Relaxed structures: Fe3Pd5

One point defect at a time was put into Fe3Pd5: Fe vacancy (next to 4 Fe and 8 Pd); Fe vacancy (next to 2 Fe and 10 Pd). The perfect cell has 32 atoms. Its lattice was held, and the atoms relaxed.

Fe3Pd5 (Cmmm), spin-polarized, relaxed in r2SCAN+rVV10:
{"group": "Cmmm", "cell": {"a": 7.572, "b": 7.756, "c": 3.788}, "sites": [["Fe", "2a", 0, 0, 0], ["Fe", "4j", 0, 0.253, 0.5], ["Pd", "2b", 0, 0.5, 0], ["Pd", "4e", 0.25, 0.25, 0], ["Pd", "4h", 0.2371, 0, 0.5]]}

A neutral Fe vacancy (next to 4 Fe and 8 Pd) in Fe3Pd5 (Cmmm), 32-atom cell, spin-polarized, relaxed in r2SCAN:
{"group": "Fmmm", "cell": {"a": 7.605, "b": 15.207, "c": 15.578}, "sites": [["Fe", "4b", 0, 0, 0.5], ["Fe", "8c", 0, 0.25, 0.25], ["Fe", "16j", 0.25, 0.25, 0.123], ["Fe", "16n", 0.249, 0, 0.3737], ["Pd", "8h", 0, 0.2495, 0.5], ["Pd", "8i", 0, 0, 0.2484], ["Pd", "16k", 0.25, 0.1316, 0.25], ["Pd", "16m", 0, 0.1241, 0.3753], ["Pd", "16m", 0, 0.1246, 0.1244], ["Pd", "16o", 0.2453, 0.1147, 0]]}

A neutral Fe vacancy (next to 4 Fe and 8 Pd) in Fe3Pd5 (Cmmm), 32-atom cell, spin-polarized, relaxed in PBEsol:
{"group": "Fmmm", "cell": {"a": 7.559, "b": 15.063, "c": 15.304}, "sites": [["Fe", "4b", 0, 0, 0.5], ["Fe", "8c", 0, 0.25, 0.25], ["Fe", "16j", 0.25, 0.25, 0.1248], ["Fe", "16n", 0.2482, 0, 0.3746], ["Pd", "8h", 0, 0.2497, 0], ["Pd", "8i", 0, 0, 0.2494], ["Pd", "16k", 0.25, 0.1314, 0.25], ["Pd", "16m", 0, 0.1239, 0.1242], ["Pd", "16m", 0, 0.1248, 0.3754], ["Pd", "16o", 0.2467, 0.1163, 0]]}

A neutral Fe vacancy (next to 4 Fe and 8 Pd) in Fe3Pd5 (Cmmm), 32-atom cell, spin-polarized, relaxed in r2SCAN+rVV10:
{"group": "Fmmm", "cell": {"a": 7.576, "b": 15.144, "c": 15.511}, "sites": [["Fe", "4b", 0, 0, 0.5], ["Fe", "8c", 0, 0.25, 0.25], ["Fe", "16j", 0.25, 0.25, 0.123], ["Fe", "16n", 0.2493, 0, 0.3738], ["Pd", "8h", 0, 0.2495, 0.5], ["Pd", "8i", 0, 0, 0.2486], ["Pd", "16k", 0.25, 0.1314, 0.25], ["Pd", "16m", 0, 0.1242, 0.3753], ["Pd", "16m", 0, 0.1245, 0.1243], ["Pd", "16o", 0.2452, 0.1148, 0]]}

A neutral Fe vacancy (next to 2 Fe and 10 Pd) in Fe3Pd5 (Cmmm), 32-atom cell, spin-polarized, relaxed in r2SCAN:
{"group": "Fmm2", "cell": {"a": 7.605, "b": 15.207, "c": 15.578}, "sites": [["Fe", "4a", 0, 0, 0.3814], ["Fe", "4a", 0, 0, 0.6203], ["Fe", "4a", 0, 0, 0.8833], ["Fe", "8b", 0.25, 0.25, 0.4967], ["Fe", "8c", 0, 0.248, 0.6286], ["Fe", "8c", 0, 0.2499, 0.8725], ["Fe", "8d", 0.2434, 0, 0.2451], ["Pd", "8b", 0.25, 0.25, 0.2513], ["Pd", "8c", 0, 0.1135, 0.7498], ["Pd", "8c", 0, 0.1167, 0.2499], ["Pd", "8c", 0, 0.1318, 0.4998], ["Pd", "8c", 0, 0.1336, 0.0004], ["Pd", "8d", 0.2486, 0, 0.0024], ["Pd", "16e", 0.2491, 0.1273, 0.1244], ["Pd", "16e", 0.2491, 0.1228, 0.8749]]}

A neutral Fe vacancy (next to 2 Fe and 10 Pd) in Fe3Pd5 (Cmmm), 32-atom cell, spin-polarized, relaxed in PBEsol:
{"group": "Fmm2", "cell": {"a": 7.559, "b": 15.063, "c": 15.304}, "sites": [["Fe", "4a", 0, 0, 0.3766], ["Fe", "4a", 0, 0, 0.6247], ["Fe", "4a", 0, 0, 0.8789], ["Fe", "8b", 0.25, 0.25, 0.4989], ["Fe", "8c", 0, 0.2484, 0.6259], ["Fe", "8c", 0, 0.2495, 0.3744], ["Fe", "8d", 0.2499, 0, 0.249], ["Pd", "8b", 0.25, 0.25, 0.2499], ["Pd", "8c", 0, 0.1175, 0.2491], ["Pd", "8c", 0, 0.1182, 0.7504], ["Pd", "8c", 0, 0.1309, 0.4998], ["Pd", "8c", 0, 0.1325, 0], ["Pd", "8d", 0.249, 0, 0.0008], ["Pd", "16e", 0.2494, 0.1251, 0.1248], ["Pd", "16e", 0.2497, 0.1247, 0.8748]]}

A neutral Fe vacancy (next to 2 Fe and 10 Pd) in Fe3Pd5 (Cmmm), 32-atom cell, spin-polarized, relaxed in r2SCAN+rVV10:
{"group": "Fmm2", "cell": {"a": 7.576, "b": 15.144, "c": 15.511}, "sites": [["Fe", "4a", 0, 0, 0.3816], ["Fe", "4a", 0, 0, 0.6202], ["Fe", "4a", 0, 0, 0.8828], ["Fe", "8b", 0.25, 0.25, 0.497], ["Fe", "8c", 0, 0.248, 0.6284], ["Fe", "8c", 0, 0.2499, 0.8725], ["Fe", "8d", 0.2435, 0, 0.2451], ["Pd", "8b", 0.25, 0.25, 0.2512], ["Pd", "8c", 0, 0.1138, 0.7499], ["Pd", "8c", 0, 0.1167, 0.2498], ["Pd", "8c", 0, 0.1315, 0.4998], ["Pd", "8c", 0, 0.1334, 0.0004], ["Pd", "8d", 0.2478, 0, 0.0024], ["Pd", "16e", 0.2487, 0.1268, 0.1245], ["Pd", "16e", 0.2492, 0.1228, 0.8748]]}
